Relaxed crystal structures

Na2AgAs (Cmcm), relaxed in PBE:
{"group": "Cmcm", "cell": {"a": 8.901, "b": 7.4, "c": 5.694}, "sites": [["Na", "8g", 0.178, 0.3536, 0.25], ["Ag", "4a", 0, 0, 0], ["As", "4c", 0, 0.7125, 0.25]]}

Na6Li3As (Pmmn), relaxed in PBE:
{"group": "Pmmn", "origin": 2, "cell": {"a": 4.417, "b": 4.234, "c": 30.365}, "sites": [["Li", "2a", 0.25, 0.25, 0.0001], ["As", "2b", 0.25, 0.75, 0.0508], ["Li", "2b", 0.25, 0.75, 0.9537], ["Li", "2a", 0.25, 0.25, 0.0978], ["Na", "2a", 0.25, 0.25, 0.8692], ["Na", "2a", 0.25, 0.25, 0.2056], ["Na", "2a", 0.25, 0.25, 0.7287], ["Na", "2a", 0.25, 0.25, 0.3364], ["Na", "2a", 0.25, 0.25, 0.5982], ["Na", "2a", 0.25, 0.25, 0.4669]]}

Li3As (Fm-3m), relaxed in PBE:
{"group": "Fm-3m", "cell": {"a": 6.131}, "sites": [["As", "4a", 0, 0, 0], ["Li", "4b", 0.5, 0.5, 0.5], ["Li", "8c", 0.25, 0.25, 0.25]]}

Na8LiTe (Cmcm), relaxed in PBE:
{"group": "Cmcm", "cell": {"a": 5.009, "b": 53.831, "c": 5.043}, "sites": [["Li", "4c", 0, 0.25, 0.25], ["Te", "4c", 0, 0.7225, 0.25], ["Na", "4c", 0, 0.314, 0.25], ["Na", "4c", 0, 0.1858, 0.25], ["Na", "4c", 0, 0.6312, 0.25], ["Na", "4c", 0, 0.8683, 0.25], ["Na", "4c", 0, 0.4213, 0.25], ["Na", "4c", 0, 0.0786, 0.25], ["Na", "4c", 0, 0.5261, 0.25], ["Na", "4c", 0, 0.9738, 0.25]]}

Na15Li2Te2 (I4/mmm), no spin, relaxed in PBE:
{"group": "I4/mmm", "cell": {"a": 4.41, "c": 66.955}, "sites": [["Na", "2a", 0, 0, 0], ["Na", "4e", 0, 0, 0.0588], ["Na", "4e", 0, 0, 0.1179], ["Na", "4e", 0, 0, 0.176], ["Na", "4e", 0, 0, 0.2895], ["Na", "4e", 0, 0, 0.3527], ["Na", "4e", 0, 0, 0.4118], ["Na", "4e", 0, 0, 0.4707], ["Li", "4d", 0, 0.5, 0.25], ["Te", "4e", 0, 0, 0.2244]]}

Na8LiTe (P4/nmm), no spin, relaxed in PBE:
{"group": "P4/nmm", "origin": 2, "cell": {"a": 4.424, "c": 35.095}, "sites": [["Li", "2a", 0.75, 0.25, 0], ["Te", "2c", 0.25, 0.25, 0.0488], ["Na", "2c", 0.25, 0.25, 0.9247], ["Na", "2c", 0.25, 0.25, 0.1411], ["Na", "2c", 0.25, 0.25, 0.8038], ["Na", "2c", 0.25, 0.25, 0.2517], ["Na", "2c", 0.25, 0.25, 0.6935], ["Na", "2c", 0.25, 0.25, 0.3618], ["Na", "2c", 0.25, 0.25, 0.5823], ["Na", "2c", 0.25, 0.25, 0.4733]]}

Na7LiCaAs (P4/nmm), no spin, relaxed in PBE:
{"group": "P4/nmm", "origin": 2, "cell": {"a": 4.189, "c": 36.797}, "sites": [["Li", "2a", 0.75, 0.25, 0], ["As", "2c", 0.25, 0.25, 0.045], ["Ca", "2c", 0.25, 0.25, 0.9363], ["Na", "2c", 0.25, 0.25, 0.1294], ["Na", "2c", 0.25, 0.25, 0.8139], ["Na", "2c", 0.25, 0.25, 0.2438], ["Na", "2c", 0.25, 0.25, 0.6998], ["Na", "2c", 0.25, 0.25, 0.3576], ["Na", "2c", 0.25, 0.25, 0.5856], ["Na", "2c", 0.25, 0.25, 0.4714]]}

LiCaAs (Pnma), no spin, relaxed in PBE:
{"group": "Pnma", "cell": {"a": 7.249, "b": 4.309, "c": 7.973}, "sites": [["Ca", "4c", 0.0167, 0.25, 0.6947], ["Li", "4c", 0.1456, 0.25, 0.0666], ["As", "4c", 0.2679, 0.25, 0.3945]]}

Na7LiCaAs (P4/nmm), relaxed in PBE:
{"group": "P4/nmm", "origin": 2, "cell": {"a": 4.189, "c": 36.793}, "sites": [["Li", "2a", 0.75, 0.25, 0], ["As", "2c", 0.25, 0.25, 0.045], ["Ca", "2c", 0.25, 0.25, 0.9363], ["Na", "2c", 0.25, 0.25, 0.1294], ["Na", "2c", 0.25, 0.25, 0.8139], ["Na", "2c", 0.25, 0.25, 0.2438], ["Na", "2c", 0.25, 0.25, 0.6998], ["Na", "2c", 0.25, 0.25, 0.3575], ["Na", "2c", 0.25, 0.25, 0.5856], ["Na", "2c", 0.25, 0.25, 0.4714]]}
